Relaxed structures: I41/amd YSi2(001) on C2/m Ni3Sn4(001)

3 cells of YSi2(001) on 2 of Ni3Sn4(001), with [010] along [010]; the film is strained by +2.3% and +2.2% in the plane and −3.5% along its normal. The learned potential PET-MAD placed the film on the substrate, for up to three pairs of terminations. DFT then relaxed up to 6 Å on each side of the interface, with the rest of the substrate held and the rest of the film rigid, and the same atoms of each slab alone.

The interface (18 Ni, 24 Si, 24 Sn and 12 Y atoms), relaxed in r2SCAN+rVV10:
78
Lattice="4.0406 0 0 0 12.1352 0 0 0 40.96" pbc="T T F"
Sn 2.02 2.15 6.745
Sn 4.04 8.218 6.745
Ni 0 0.564 6.832
Ni 2.02 6.631 6.832
Sn 4.039 5.04 7.204
Sn 2.019 11.107 7.204
Ni 4.039 2.737 8.254
Ni 2.019 8.804 8.254
Sn 0 0.365 9.279
Sn 2.021 6.432 9.279
Sn 2.019 3.193 9.802
Sn 4.04 9.261 9.802
Ni 0 4.867 9.969
Ni 2.02 10.935 9.969
Ni 2.02 5.277 11.602
Ni 0 11.344 11.602
Sn 2.02 0.915 11.718
Sn 0 6.983 11.718
Sn 0 3.708 12.35
Sn 2.02 9.775 12.35
Ni 0 1.363 13.291
Ni 2.02 7.43 13.291
Sn 2.02 5.085 14.232
Sn 0 11.153 14.232
Sn 2.02 1.81 14.864
Sn 0 7.878 14.864
Ni 0 3.517 14.979
Ni 2.02 9.584 14.979
Ni 2.02 3.886 16.631
Ni 4.04 9.99 16.645
Sn 4.04 5.601 16.687
Sn 2.019 11.691 16.718
Sn 4.04 2.356 17.447
Sn 2.019 8.446 17.352
Ni 2.019 6.118 18.257
Ni 4.039 12.132 18.358
Sn 2.019 3.831 19.235
Sn 4.039 9.777 19.298
Sn 4.039 6.56 19.805
Sn 2.019 0.353 19.884
Ni 2.019 8.317 20.219
Ni 4.038 2.265 20.312
Si 2.018 10.288 21.415
Si 2.018 2.455 21.526
Si 2.018 6.405 21.611
Y 4.038 0.356 22.739
Y 4.038 4.425 22.709
Y 4.038 8.488 22.738
Si 2.018 10.522 23.756
Si 2.018 2.378 23.859
Si 2.017 6.53 23.927
Si 2.017 0.354 24.984
Si 2.017 4.44 24.965
Si 2.017 8.573 25.006
Y 4.038 2.42 26.117
Y 4.038 10.554 26.128
Y 4.037 6.525 26.163
Si 2.017 0.44 27.284
Si 2.017 4.485 27.284
Si 2.017 8.53 27.284
Si 4.038 0.441 28.453
Si 4.038 4.486 28.453
Si 4.038 8.531 28.453
Y 2.016 2.462 29.568
Y 2.016 6.507 29.568
Y 2.016 10.552 29.568
Si 4.04 0.437 30.741
Si 4.04 4.483 30.741
Si 4.04 8.528 30.741
Si 4.039 2.458 31.938
Si 4.039 6.503 31.938
Si 4.039 10.549 31.938
Y 2.019 0.44 33.143
Y 2.019 4.485 33.143
Y 2.019 8.53 33.143
Si 4.038 2.46 34.215
Si 4.038 6.505 34.215
Si 4.038 10.55 34.215

The strained slab of I41/amd YSi2(001) alone (24 Si and 12 Y atoms), relaxed in r2SCAN+rVV10:
36
Lattice="4.0406 0 0 0 12.1352 0 0 0 25.92" pbc="T T F"
Si 2.013 2.404 6.655
Si 2.013 6.449 6.655
Si 2.013 10.494 6.655
Y 4.033 0.382 7.753
Y 4.033 4.427 7.753
Y 4.033 8.472 7.753
Si 2.013 2.403 8.918
Si 2.013 6.448 8.918
Si 2.013 10.493 8.918
Si 2.014 0.38 10.096
Si 2.014 4.425 10.096
Si 2.014 8.47 10.096
Y 4.034 2.404 11.287
Y 4.034 6.449 11.287
Y 4.034 10.494 11.287
Si 2.014 0.381 12.373
Si 2.014 4.426 12.373
Si 2.014 8.471 12.373
Si 4.034 0.382 13.543
Si 4.034 4.427 13.543
Si 4.034 8.472 13.543
Y 2.012 2.403 14.657
Y 2.012 6.448 14.657
Y 2.012 10.493 14.657
Si 4.036 0.379 15.831
Si 4.036 4.424 15.831
Si 4.036 8.469 15.831
Si 4.035 2.4 17.028
Si 4.035 6.445 17.028
Si 4.035 10.49 17.028
Y 2.015 0.381 18.233
Y 2.015 4.426 18.233
Y 2.015 8.471 18.233
Si 4.034 2.401 19.304
Si 4.034 6.446 19.304
Si 4.034 10.491 19.304
